Relaxed structures from a DFT study of interstitial H in amorphous In-Ga oxide (In:Ga = 1:5)

They can include metastable forms and reference structures, such as a clean host or a free molecule. Learned potentials proposed many of the starting structures, and made any amorphous part.

A periodic cell (Ga60HIn12O108, charge +1), relaxed in r2SCAN:
181
Lattice="12.9607 0 0 0 12.9607 0 0 0 12.9607" pbc="T T T"
O 4.869 11.822 0.114
O 12.899 2.294 0.164
O 3.187 5.086 0.234
Ga 5.336 0.997 0.327
Ga 11.941 3.895 0.374
Ga 8.188 0.22 0.494
O 10.629 10.006 0.469
O 7.764 11.207 0.534
Ga 4.472 6.298 0.79
O 5.197 2.863 0.948
Ga 3.015 12.255 0.888
O 0.501 4.977 0.98
O 10.867 6.848 1.007
H 8.533 10.875 1.03
O 7.846 7.244 1.09
O 3.523 7.857 1.081
Ga 11.349 11.737 1.091
O 2.493 2.792 1.33
Ga 9.369 3.015 1.295
In 12.058 8.672 1.331
O 7.862 4.048 1.398
O 1.028 7.974 1.421
O 5.736 9.434 1.352
Ga 6.098 11.289 1.525
O 4.136 0.544 1.72
Ga 0.405 1.446 1.746
O 2.603 10.566 1.705
O 6.67 0.157 1.793
O 8.838 1.382 1.845
O 1.53 12.936 1.919
O 10.798 4.045 2.002
O 5.684 5.604 1.958
O 11.797 0.494 2.071
O 12.538 10.625 2.082
Ga 1.6 4.182 2.178
Ga 4.111 9.499 2.246
Ga 6.115 3.853 2.264
O 9.892 11.662 2.386
Ga 10.516 5.869 2.497
Ga 3.659 2.094 2.565
Ga 1.113 11.299 2.728
Ga 2.064 7.358 2.82
Ga 7.586 7.318 2.893
O 0.5 2.886 3.02
O 2.575 5.535 2.999
O 4.978 11.117 3.036
Ga 7.472 1.035 3.263
O 11.174 8.402 3.316
O 7.995 9.136 3.392
O 4.444 3.505 3.547
O 8.99 6.186 3.548
In 9.864 9.963 3.528
O 6.886 2.793 3.648
O 3.423 8.456 3.571
O 11.879 5.691 3.713
In 10.714 0.121 3.758
O 3.358 1.088 4.136
In 11.905 3.609 4.232
O 6.24 7.322 4.167
Ga 4.557 12.515 4.182
O 0.947 7.472 4.266
O 8.849 0.69 4.4
Ga 3.671 5.006 4.456
O 0.817 11.358 4.546
Ga 12.033 7.343 4.611
O 6.226 0.263 4.665
O 9.932 3.789 4.953
Ga 7.108 9.324 5.047
O 10.826 11.174 5.108
O 11.438 1.517 5.17
Ga 6.038 3.082 5.281
Ga 9.511 5.527 5.282
Ga 4.078 8.265 5.282
O 5.437 4.872 5.546
Ga 3.134 2.178 5.62
O 2.548 3.928 5.563
O 3.495 6.502 5.612
Ga 12.514 10.44 5.614
O 7.957 10.905 5.576
O 3.746 11.722 5.58
O 5.406 9.453 5.72
Ga 6.688 6.54 5.763
O 10.758 6.707 5.935
In 9.25 1.979 5.967
Ga 1.431 7.78 6.04
O 7.942 7.985 6.04
O 12.565 8.651 5.992
O 12.818 3.68 6.152
Ga 7.054 12.462 6.157
In 1.893 12.202 6.276
O 4.811 2.225 6.42
O 8.028 5.428 6.41
O 2.738 8.977 6.397
O 7.392 2.748 6.564
Ga 9.582 11.424 6.625
O 2.073 1.25 6.734
Ga 12.062 2.169 6.839
O 0.655 6.336 6.868
O 8.632 0.049 6.962
Ga 1.333 4.6 6.965
O 0.315 11.092 7.148
Ga 4.464 5.551 7.175
O 5.609 6.992 7.23
In 4.373 10.564 7.269
O 9.777 9.68 7.371
O 10.412 2.437 7.627
O 5.892 12.104 7.588
Ga 7.505 4.2 7.698
Ga 8.669 8.279 7.661
In 11.722 7.026 7.759
O 12.889 0.986 7.923
O 10.884 11.785 8.003
O 2.96 5.093 8.063
O 2.695 11.454 8.162
Ga 5.016 2.559 8.255
O 5.71 4.304 8.273
Ga 1.593 1.737 8.515
O 0.983 3.576 8.586
O 9.64 7.05 8.633
Ga 1.274 10.384 8.605
O 12.105 8.84 8.831
O 7.38 9.013 8.777
Ga 10.856 10.131 8.817
Ga 5.879 7.839 8.892
O 4.658 9.296 8.895
O 3.365 2.402 9.011
O 8.777 4.239 9.033
Ga 12.186 12.663 8.966
O 1.752 8.75 9.305
Ga 6.101 12.709 9.316
O 6.13 1.615 9.406
Ga 9.983 2.753 9.377
O 12.466 6.118 9.481
Ga 2.769 4.115 9.653
O 6.929 6.411 9.72
Ga 8.707 5.967 9.8
O 4.443 6.903 9.839
O 0.163 11.291 9.872
Ga 3.419 8.434 10.005
O 7.653 11.927 10.026
O 10.974 0.403 10.133
O 1.512 0.814 10.082
Ga 12.733 4.402 10.111
O 8.737 1.687 10.242
O 11.564 3.012 10.223
Ga 7.714 10.037 10.297
O 9.866 10.569 10.344
O 4.557 12.277 10.308
In 0.157 7.975 10.496
Ga 9.267 12.759 10.542
Ga 5.517 5.484 10.639
Ga 3.086 0.45 10.852
Ga 7.13 2.354 10.894
O 4.175 4.215 10.907
O 1.455 4.317 10.989
O 6.101 9.822 11.243
O 6.818 4.103 11.346
O 11.284 8.024 11.534
Ga 4.596 10.824 11.507
O 9.149 5.848 11.581
O 8.416 8.802 11.555
O 3.408 9.392 11.626
O 1.681 7.146 11.723
Ga 0.648 11.374 11.708
Ga 10.11 9.424 11.812
O 12.064 5.129 11.906
In 11.446 1.304 11.95
O 3.951 1.586 12.04
O 2.36 12.102 12.087
Ga 10.781 6.393 12.178
O 0.625 9.588 12.178
O 6.91 1.095 12.281
O 5.744 6.535 12.318
Ga 1.471 5.479 12.432
O 9.645 12.908 12.38
O 12.335 12.359 12.574
O 10.317 2.954 12.699
Ga 3.795 3.368 12.662
In 6.734 8.501 12.765
In 7.533 5.441 12.916
Ga 2.107 8.606 12.891

A periodic cell (Ga60HIn12O108, charge +1), relaxed in HSE06:
181
Lattice="12.9607 0 0 0 12.9607 0 0 0 12.9607" pbc="T T T"
O 4.855 11.833 0.116
O 12.86 2.267 0.17
O 3.183 5.096 0.22
Ga 5.321 1.022 0.323
Ga 11.923 3.882 0.346
Ga 8.161 0.248 0.474
O 10.691 9.99 0.47
O 7.783 11.25 0.62
Ga 4.466 6.304 0.791
O 5.192 2.881 0.925
O 0.492 4.96 0.945
Ga 3 12.265 0.894
O 10.879 6.86 1.004
O 7.824 7.228 1.105
O 3.535 7.877 1.053
Ga 11.381 11.704 1.127
H 8.534 10.991 1.182
O 2.489 2.807 1.328
Ga 9.35 3.026 1.277
O 7.842 4.056 1.384
O 1.042 7.973 1.423
In 12.078 8.661 1.361
O 5.737 9.464 1.352
Ga 6.08 11.325 1.528
O 4.111 0.565 1.696
O 2.607 10.59 1.731
O 6.633 0.205 1.784
Ga 0.375 1.438 1.753
O 8.819 1.391 1.822
O 1.516 12.946 1.934
O 10.78 4.058 1.96
O 5.637 5.602 1.983
O 11.791 0.462 2.098
O 12.566 10.607 2.115
Ga 1.579 4.184 2.159
Ga 4.109 9.51 2.237
Ga 6.091 3.859 2.253
O 9.912 11.621 2.406
Ga 10.537 5.863 2.484
Ga 3.632 2.09 2.568
Ga 2.059 7.356 2.829
Ga 1.127 11.311 2.754
Ga 7.62 7.315 2.909
O 0.476 2.891 3.003
O 2.545 5.529 2.996
O 4.97 11.137 3.033
Ga 7.462 1.051 3.251
O 11.187 8.391 3.324
O 8.03 9.12 3.422
O 4.42 3.498 3.533
O 9.022 6.183 3.545
O 6.86 2.797 3.635
O 3.432 8.446 3.551
In 9.886 9.941 3.554
O 11.886 5.676 3.71
In 10.703 0.105 3.77
O 3.371 1.081 4.14
In 11.92 3.609 4.249
O 6.277 7.317 4.175
Ga 4.569 12.515 4.199
O 0.946 7.466 4.273
O 8.853 0.719 4.373
Ga 3.663 4.993 4.438
Ga 12.039 7.329 4.617
O 0.83 11.369 4.568
O 6.243 0.248 4.666
O 9.955 3.785 4.95
Ga 7.115 9.305 5.06
O 10.831 11.163 5.118
O 11.436 1.503 5.169
Ga 6.047 3.083 5.281
Ga 9.526 5.52 5.273
Ga 4.07 8.255 5.268
O 5.443 4.86 5.533
Ga 3.142 2.171 5.624
O 2.56 3.921 5.572
O 3.522 6.487 5.586
Ga 12.528 10.451 5.629
O 7.957 10.889 5.591
O 3.757 11.716 5.588
O 5.403 9.433 5.71
Ga 6.693 6.534 5.77
O 10.779 6.687 5.939
In 9.259 1.977 5.953
Ga 1.41 7.791 6.046
O 12.568 8.661 5.981
O 12.832 3.659 6.149
O 7.935 7.98 6.074
Ga 7.064 12.45 6.158
In 1.914 12.194 6.29
O 4.823 2.214 6.408
O 8.036 5.415 6.384
O 2.74 8.957 6.384
O 7.41 2.747 6.545
Ga 9.587 11.411 6.633
O 2.08 1.237 6.732
Ga 12.06 2.158 6.835
O 8.65 0.042 6.932
O 0.649 6.335 6.861
Ga 1.337 4.604 6.964
Ga 4.466 5.534 7.147
O 5.614 6.969 7.237
O 0.336 11.096 7.156
In 4.389 10.551 7.258
O 9.767 9.679 7.391
O 10.409 2.433 7.613
O 5.903 12.091 7.588
Ga 7.51 4.198 7.677
Ga 8.665 8.279 7.687
In 11.717 7.016 7.767
O 12.89 0.991 7.931
O 10.898 11.767 8.006
O 2.964 5.114 8.055
Ga 5.02 2.555 8.241
O 5.719 4.288 8.238
O 2.717 11.433 8.151
Ga 1.603 1.746 8.508
O 0.99 3.582 8.576
O 9.634 7.033 8.631
Ga 1.284 10.402 8.621
O 12.098 8.828 8.826
O 7.387 8.989 8.82
Ga 10.855 10.121 8.827
Ga 5.877 7.824 8.893
O 4.669 9.289 8.878
O 3.367 2.437 8.978
O 8.775 4.243 9.015
Ga 12.18 12.668 8.967
O 1.75 8.765 9.313
Ga 6.092 12.698 9.316
O 6.117 1.602 9.398
Ga 9.98 2.766 9.36
O 12.475 6.12 9.473
Ga 2.772 4.13 9.638
O 6.922 6.396 9.721
Ga 8.697 5.957 9.8
O 4.448 6.924 9.865
O 0.168 11.306 9.879
Ga 3.425 8.455 9.993
O 7.651 11.922 10.018
O 10.966 0.399 10.136
O 1.545 0.809 10.057
Ga 12.729 4.405 10.103
O 8.721 1.702 10.208
O 11.554 3.024 10.202
Ga 7.727 10.034 10.323
O 9.86 10.541 10.346
O 4.558 12.268 10.319
In 0.154 7.974 10.487
Ga 9.241 12.791 10.522
Ga 5.512 5.499 10.658
Ga 3.087 0.439 10.868
Ga 7.116 2.359 10.877
O 4.169 4.23 10.903
O 1.452 4.33 10.969
O 6.818 4.105 11.337
O 6.116 9.829 11.274
O 11.278 8.02 11.507
Ga 4.61 10.821 11.521
O 9.144 5.863 11.581
O 8.419 8.833 11.615
O 3.405 9.407 11.611
O 1.657 7.146 11.722
Ga 0.638 11.373 11.718
Ga 10.124 9.426 11.828
O 12.034 5.119 11.893
In 11.409 1.273 11.967
O 3.944 1.6 12.029
O 2.336 12.12 12.105
Ga 10.781 6.404 12.176
O 0.639 9.588 12.172
O 6.889 1.106 12.264
O 5.756 6.533 12.334
O 9.604 12.929 12.349
Ga 1.474 5.476 12.418
O 12.315 12.344 12.589
O 10.3 2.932 12.686
Ga 3.79 3.378 12.656
In 6.738 8.507 12.796
In 7.537 5.443 12.903
Ga 2.11 8.597 12.876

A periodic cell (Ga60In12O108), relaxed in r2SCAN:
180
Lattice="12.9607 0 0 0 12.9607 0 0 0 12.9607" pbc="T T T"
O 12.91 2.32 0.135
In 7.21 9.052 0.11
O 4.816 11.804 0.146
Ga 5.387 1.006 0.341
Ga 11.932 3.911 0.344
O 3.228 5.084 0.255
O 10.665 10.006 0.445
Ga 8.206 12.952 0.544
O 7.647 11.113 0.636
Ga 4.533 6.343 0.768
O 5.223 2.897 0.948
O 0.513 4.992 0.943
Ga 3.021 12.271 0.88
O 10.836 6.859 0.991
O 7.859 7.321 1.088
O 3.465 7.819 1.126
Ga 11.329 11.756 1.05
Ga 9.332 2.995 1.206
O 2.49 2.792 1.327
O 7.88 4.117 1.333
O 0.998 7.99 1.397
In 12.04 8.682 1.353
O 5.67 9.417 1.432
Ga 6.053 11.315 1.587
O 4.139 0.58 1.696
Ga 0.427 1.478 1.72
O 2.57 10.572 1.689
O 6.646 0.181 1.822
O 8.817 1.368 1.777
O 1.54 0.001 1.911
O 10.761 4.044 1.944
O 11.813 0.536 2.032
O 5.725 5.691 2.033
O 12.521 10.657 2.074
Ga 6.159 3.912 2.234
Ga 1.604 4.198 2.151
Ga 4.062 9.528 2.28
O 9.902 11.738 2.357
Ga 3.687 2.123 2.549
Ga 10.434 5.851 2.455
Ga 1.097 11.328 2.704
Ga 2.075 7.36 2.772
Ga 7.468 7.266 2.878
O 0.487 2.921 2.998
O 2.564 5.534 3
O 4.91 11.161 3.071
Ga 7.503 1.076 3.229
O 11.118 8.448 3.3
O 7.948 9.097 3.379
In 9.777 10.011 3.417
O 4.47 3.524 3.538
O 8.915 6.16 3.531
O 6.919 2.837 3.62
O 3.379 8.483 3.598
In 10.752 0.142 3.733
O 11.798 5.708 3.681
O 3.368 1.116 4.124
In 11.899 3.631 4.217
O 6.184 7.352 4.218
O 0.916 7.456 4.209
Ga 4.563 12.561 4.215
O 8.879 0.725 4.365
Ga 3.677 5.012 4.441
O 0.818 11.387 4.527
Ga 11.994 7.368 4.564
O 6.243 0.304 4.673
O 9.936 3.797 4.955
Ga 7.097 9.312 5.041
O 10.813 11.175 5.059
O 11.466 1.531 5.151
Ga 6.05 3.085 5.255
Ga 9.5 5.536 5.26
Ga 4.093 8.256 5.284
O 5.448 4.874 5.542
O 7.954 10.905 5.541
Ga 3.147 2.186 5.618
O 2.56 3.932 5.558
O 3.491 6.496 5.599
Ga 12.503 10.452 5.567
O 3.777 11.763 5.624
O 5.402 9.464 5.736
Ga 6.688 6.538 5.783
O 10.741 6.725 5.912
O 12.558 8.66 5.938
In 9.262 1.977 5.956
Ga 1.422 7.784 5.975
O 7.943 7.985 6.041
O 12.819 3.698 6.14
Ga 7.054 12.46 6.149
In 1.901 12.194 6.272
O 4.829 2.224 6.402
O 8.034 5.43 6.416
O 2.733 8.965 6.388
O 7.403 2.748 6.545
Ga 9.592 11.428 6.579
O 2.086 1.246 6.717
Ga 12.083 2.174 6.824
O 0.659 6.343 6.83
O 8.641 0.046 6.931
Ga 1.34 4.61 6.955
O 0.341 11.054 7.11
Ga 4.465 5.535 7.164
O 5.591 6.992 7.227
In 4.386 10.556 7.292
O 9.771 9.704 7.379
O 10.43 2.405 7.616
O 5.919 12.083 7.598
Ga 7.515 4.188 7.695
In 11.738 7.023 7.726
Ga 8.692 8.276 7.651
O 12.918 0.99 7.905
O 10.937 11.812 7.918
O 2.956 5.107 8.054
Ga 5.048 2.535 8.243
O 2.703 11.444 8.164
O 5.716 4.286 8.253
Ga 1.623 1.733 8.502
O 1.001 3.572 8.572
O 9.662 7.041 8.612
Ga 1.287 10.357 8.58
O 12.146 8.841 8.784
O 7.378 8.974 8.76
Ga 10.93 10.166 8.756
Ga 5.879 7.797 8.905
O 4.692 9.294 8.933
Ga 12.2 12.678 8.947
O 3.386 2.409 8.971
O 8.811 4.212 9.008
O 1.789 8.74 9.298
Ga 6.131 12.685 9.33
O 6.151 1.586 9.4
Ga 9.999 2.703 9.373
O 12.496 6.12 9.446
Ga 2.771 4.107 9.631
O 6.939 6.359 9.68
Ga 8.722 5.942 9.764
O 4.444 6.875 9.833
O 0.18 11.298 9.833
Ga 3.446 8.418 10.034
O 7.695 11.873 9.996
O 10.999 0.431 10.109
O 1.562 0.812 10.068
Ga 12.735 4.415 10.109
O 8.759 1.627 10.233
O 11.586 3.012 10.193
Ga 7.647 10.002 10.266
O 10.063 10.689 10.314
O 4.596 12.239 10.331
In 0.194 7.963 10.466
Ga 9.328 12.682 10.548
Ga 5.529 5.444 10.65
Ga 3.126 0.432 10.86
Ga 7.167 2.3 10.919
O 4.17 4.185 10.886
O 1.462 4.336 10.973
O 6.861 4.057 11.313
O 6.15 9.786 11.332
O 9.165 5.887 11.544
O 11.332 8.039 11.495
O 8.55 8.89 11.479
O 3.414 9.389 11.64
Ga 4.643 10.785 11.552
O 1.715 7.149 11.711
Ga 10.247 9.517 11.732
Ga 0.666 11.383 11.674
In 11.461 1.297 11.945
O 12.038 5.139 11.878
O 3.994 1.587 12.034
O 0.643 9.598 12.127
O 2.351 12.123 12.083
Ga 10.789 6.431 12.157
O 6.944 1.022 12.285
O 5.72 6.404 12.294
Ga 1.537 5.481 12.426
O 9.675 12.825 12.393
O 12.354 12.364 12.547
O 10.32 2.94 12.64
Ga 3.834 3.375 12.642
In 7.539 5.542 12.854
Ga 2.102 8.619 12.888

A periodic cell (Ga60HIn12O108, charge -1), relaxed in r2SCAN:
181
Lattice="12.9607 0 0 0 12.9607 0 0 0 12.9607" pbc="T T T"
O 12.831 2.354 0.147
In 7.232 8.951 0.197
O 4.811 11.838 0.16
O 3.061 5.015 0.288
Ga 5.353 1.015 0.352
Ga 11.882 3.95 0.383
O 10.8 10.123 0.405
Ga 8.195 0.009 0.542
O 7.703 11.104 0.737
O 5.261 2.91 0.805
Ga 4.396 6.205 0.866
Ga 3.015 12.289 0.885
O 0.439 4.991 1.006
O 10.79 6.886 0.967
Ga 11.426 11.872 1.099
O 7.364 7.054 1.205
O 3.467 7.771 1.151
H 8.925 8.735 1.167
O 2.451 2.739 1.328
Ga 9.336 3.011 1.302
In 12.124 8.76 1.344
O 5.583 9.476 1.321
O 7.865 4.15 1.419
O 1.012 7.952 1.391
Ga 6.044 11.319 1.586
O 4.132 0.579 1.736
Ga 0.368 1.536 1.729
O 6.617 0.174 1.82
O 8.734 1.4 1.778
O 2.6 10.648 1.78
O 1.558 0.108 1.95
O 10.742 4.083 2.018
O 11.796 0.585 2.115
Ga 6.178 3.785 2.125
Ga 1.637 4.213 2.137
O 12.624 10.739 2.051
Ga 4.072 9.548 2.326
O 9.935 11.796 2.316
O 5.132 5.294 2.39
Ga 10.449 5.931 2.476
In 9.427 9.852 2.464
Ga 3.299 1.848 2.712
Ga 2.029 7.381 2.831
Ga 1.145 11.424 2.784
O 0.505 2.952 3.024
O 2.478 5.572 3.028
Ga 7.459 7.285 3.011
O 4.987 11.115 3.125
O 11.024 8.547 3.178
Ga 7.453 1.018 3.256
O 7.755 9.105 3.459
O 6.634 2.714 3.574
O 8.93 6.215 3.559
O 3.351 8.51 3.616
O 11.785 5.817 3.717
In 10.754 0.062 3.829
O 3.794 3.241 3.883
Ga 4.066 5.151 4.045
In 11.904 3.719 4.219
O 6.084 7.126 4.203
O 0.82 7.626 4.198
O 3.209 0.818 4.267
Ga 4.582 12.464 4.307
O 8.88 0.797 4.351
Ga 11.868 7.552 4.525
O 0.832 11.496 4.581
O 6.252 0.258 4.722
O 9.939 3.87 4.978
O 11.468 1.607 5.139
Ga 7.12 9.389 5.165
O 10.869 11.387 5.2
Ga 6.065 2.962 5.33
Ga 9.461 5.594 5.3
Ga 4.063 8.197 5.302
O 5.491 4.735 5.397
O 3.571 6.412 5.394
Ga 3.191 2.341 5.563
Ga 12.486 10.613 5.636
O 7.914 10.947 5.692
O 3.789 11.582 5.657
Ga 6.578 6.465 5.832
O 5.399 9.356 5.795
O 10.661 6.847 5.913
O 12.468 8.801 5.932
In 9.334 2.007 5.957
Ga 1.268 7.918 5.98
O 12.904 3.744 6.1
O 7.835 7.942 6.082
O 2.831 4.059 6.209
In 1.987 12.303 6.277
Ga 7.057 12.513 6.255
O 4.857 2.04 6.413
O 2.724 8.872 6.439
O 7.452 2.71 6.544
O 7.995 5.424 6.456
Ga 9.598 11.45 6.602
O 2.081 1.363 6.668
Ga 12.158 2.22 6.793
O 0.576 6.43 6.824
O 8.675 0.101 6.966
Ga 4.153 5.35 6.982
Ga 1.302 4.722 7.091
O 0.432 11.132 7.156
O 5.424 6.789 7.25
In 4.393 10.484 7.335
O 9.677 9.724 7.462
O 10.505 2.472 7.606
Ga 7.443 4.161 7.7
In 11.665 7.014 7.738
Ga 8.64 8.254 7.666
O 5.901 12.061 7.653
O 12.928 1.007 7.897
O 10.96 11.784 7.961
Ga 4.991 2.468 8.237
O 5.639 4.2 8.179
O 2.78 11.502 8.208
O 2.828 5.448 8.316
Ga 1.629 1.792 8.473
O 0.883 3.599 8.6
O 9.607 7 8.614
Ga 1.357 10.447 8.63
O 12.092 8.812 8.789
O 7.296 8.852 8.801
Ga 10.901 10.152 8.788
O 3.323 2.539 8.936
Ga 5.788 7.644 8.883
O 4.663 9.203 8.944
Ga 12.231 12.682 8.947
O 8.771 4.16 8.992
Ga 9.977 2.658 9.342
O 1.771 8.799 9.345
O 6.073 1.526 9.435
Ga 6.102 12.626 9.39
O 12.435 6.103 9.455
Ga 2.76 4.209 9.68
Ga 8.68 5.878 9.747
O 6.885 6.253 9.721
O 0.19 11.303 9.877
O 1.591 0.795 10.005
O 4.465 6.885 10.044
O 7.674 11.793 10.022
O 10.998 0.441 10.09
Ga 12.711 4.383 10.089
Ga 3.415 8.388 10.074
O 8.729 1.565 10.177
O 11.495 3.035 10.271
Ga 7.555 9.916 10.285
In 0.167 7.966 10.447
O 10.098 10.718 10.364
O 4.578 12.165 10.383
Ga 9.339 12.627 10.529
Ga 5.478 5.365 10.718
Ga 3.096 0.366 10.868
Ga 7.149 2.225 10.901
O 4.134 4.118 10.947
O 1.413 4.299 11
O 6.9 3.987 11.281
O 6.132 9.722 11.426
O 9.16 5.893 11.528
O 11.312 8.065 11.496
O 8.541 8.878 11.495
Ga 4.64 10.736 11.631
O 1.662 7.126 11.704
O 3.379 9.375 11.678
Ga 0.622 11.369 11.726
Ga 10.223 9.536 11.766
In 11.39 1.363 11.919
O 12.055 5.168 11.899
O 3.92 1.524 12.061
Ga 10.786 6.45 12.142
O 2.315 12.097 12.113
O 0.62 9.585 12.198
O 6.91 0.967 12.274
Ga 1.387 5.468 12.434
O 9.65 12.885 12.369
O 5.622 6.086 12.464
O 12.377 12.467 12.561
O 10.254 3.015 12.695
Ga 3.731 3.314 12.681
In 7.565 5.427 12.789
Ga 2.108 8.562 12.893

A periodic cell (Ga60HIn12O108, charge -1), relaxed in HSE06:
181
Lattice="12.9607 0 0 0 12.9607 0 0 0 12.9607" pbc="T T T"
O 12.8 2.332 0.157
In 7.246 8.999 0.231
O 4.791 11.843 0.162
O 3.055 5.012 0.276
Ga 5.338 1.032 0.351
Ga 11.866 3.937 0.362
O 10.832 10.109 0.411
Ga 8.165 0.032 0.515
O 7.674 11.146 0.735
O 5.244 2.918 0.806
Ga 4.378 6.203 0.871
Ga 2.999 12.298 0.89
O 0.431 4.976 0.981
O 10.805 6.903 0.967
O 3.463 7.774 1.134
Ga 11.444 11.848 1.129
O 7.392 7.085 1.195
H 8.941 8.78 1.196
O 2.437 2.747 1.336
Ga 9.317 3.016 1.276
O 5.585 9.497 1.339
O 7.846 4.154 1.397
O 1.016 7.967 1.397
In 12.133 8.756 1.363
Ga 6.024 11.35 1.585
O 4.111 0.593 1.717
Ga 0.348 1.534 1.741
O 6.591 0.205 1.817
O 8.719 1.405 1.756
O 2.602 10.669 1.8
O 1.549 0.118 1.964
O 10.719 4.097 1.971
O 11.801 0.559 2.144
Ga 6.169 3.789 2.118
Ga 1.617 4.215 2.131
O 12.644 10.726 2.069
Ga 4.071 9.572 2.333
O 9.962 11.76 2.347
O 5.126 5.296 2.388
Ga 10.465 5.925 2.461
In 9.461 9.831 2.529
Ga 3.293 1.855 2.708
Ga 2.031 7.383 2.829
Ga 1.15 11.437 2.8
O 0.476 2.964 3.018
O 2.477 5.573 3.004
Ga 7.481 7.285 3.005
O 4.979 11.139 3.125
Ga 7.45 1.028 3.245
O 11.048 8.537 3.192
O 8.954 6.218 3.547
O 7.782 9.093 3.486
O 6.621 2.717 3.567
O 3.358 8.506 3.602
O 11.785 5.8 3.714
In 10.748 0.056 3.843
O 3.778 3.244 3.88
Ga 4.057 5.142 4.035
In 11.916 3.721 4.245
O 6.12 7.119 4.2
O 0.828 7.591 4.206
O 3.23 0.827 4.263
O 8.888 0.823 4.326
Ga 4.591 12.474 4.319
Ga 11.883 7.531 4.532
O 0.847 11.498 4.595
O 6.269 0.247 4.724
O 9.958 3.869 4.976
O 11.463 1.599 5.148
Ga 7.123 9.371 5.179
O 10.881 11.385 5.21
Ga 6.07 2.969 5.326
Ga 9.472 5.591 5.286
Ga 4.051 8.194 5.294
O 5.487 4.732 5.391
O 3.588 6.406 5.379
Ga 3.196 2.336 5.565
Ga 12.5 10.615 5.643
O 7.917 10.929 5.705
O 3.801 11.591 5.667
Ga 6.581 6.461 5.832
O 5.394 9.345 5.785
In 9.339 2.006 5.944
O 10.683 6.826 5.916
O 12.482 8.803 5.915
Ga 1.262 7.907 5.985
O 12.906 3.729 6.111
O 7.829 7.941 6.116
O 2.828 4.054 6.201
In 2.002 12.29 6.29
Ga 7.068 12.498 6.254
O 4.865 2.044 6.404
O 8.001 5.414 6.426
O 2.719 8.857 6.425
O 7.465 2.713 6.522
Ga 9.607 11.439 6.606
O 2.091 1.345 6.667
Ga 12.146 2.212 6.8
O 0.571 6.422 6.833
O 8.689 0.093 6.937
Ga 4.16 5.34 6.966
Ga 1.308 4.718 7.092
O 0.446 11.131 7.16
O 5.431 6.774 7.251
In 4.409 10.48 7.328
O 9.669 9.726 7.485
O 10.492 2.466 7.601
Ga 7.455 4.159 7.678
In 11.659 7.002 7.748
Ga 8.634 8.258 7.693
O 5.915 12.051 7.655
O 12.929 1.015 7.907
O 10.973 11.772 7.962
O 5.656 4.187 8.15
Ga 4.998 2.469 8.228
O 2.794 11.477 8.198
O 2.841 5.44 8.301
Ga 1.641 1.794 8.465
O 0.898 3.601 8.601
O 9.597 6.985 8.613
Ga 1.361 10.453 8.64
O 7.299 8.836 8.84
O 12.085 8.798 8.784
Ga 10.905 10.147 8.796
O 3.331 2.555 8.915
Ga 5.785 7.63 8.883
O 4.666 9.191 8.922
Ga 12.228 12.687 8.949
O 8.766 4.164 8.984
Ga 9.971 2.664 9.338
O 6.068 1.52 9.429
O 1.767 8.806 9.353
Ga 6.099 12.622 9.391
O 12.435 6.1 9.453
Ga 2.756 4.21 9.668
O 6.874 6.245 9.73
Ga 8.667 5.872 9.754
O 0.196 11.317 9.879
O 1.624 0.79 9.984
O 7.671 11.788 10.02
O 10.995 0.437 10.095
Ga 12.704 4.382 10.087
O 4.464 6.896 10.055
Ga 3.42 8.402 10.064
O 8.721 1.569 10.162
O 11.491 3.036 10.256
Ga 7.55 9.917 10.308
In 0.163 7.962 10.439
O 10.11 10.718 10.367
O 4.579 12.161 10.391
Ga 9.332 12.627 10.521
Ga 5.471 5.372 10.734
Ga 3.101 0.361 10.879
Ga 7.146 2.234 10.89
O 4.125 4.127 10.941
O 1.406 4.309 10.988
O 6.898 3.991 11.285
O 6.134 9.731 11.448
O 9.148 5.91 11.534
O 11.304 8.065 11.471
O 8.544 8.92 11.534
Ga 4.641 10.735 11.643
O 1.633 7.123 11.709
O 3.377 9.38 11.668
Ga 0.613 11.369 11.732
Ga 10.238 9.545 11.774
In 11.367 1.339 11.929
O 12.024 5.16 11.893
O 3.915 1.536 12.056
Ga 10.782 6.462 12.143
O 2.296 12.114 12.124
O 0.63 9.587 12.186
O 6.89 0.984 12.266
Ga 1.386 5.462 12.426
O 9.622 12.894 12.352
O 5.615 6.071 12.483
O 12.358 12.452 12.573
O 10.243 2.989 12.68
Ga 3.728 3.32 12.674
In 7.558 5.45 12.79
Ga 2.103 8.555 12.881
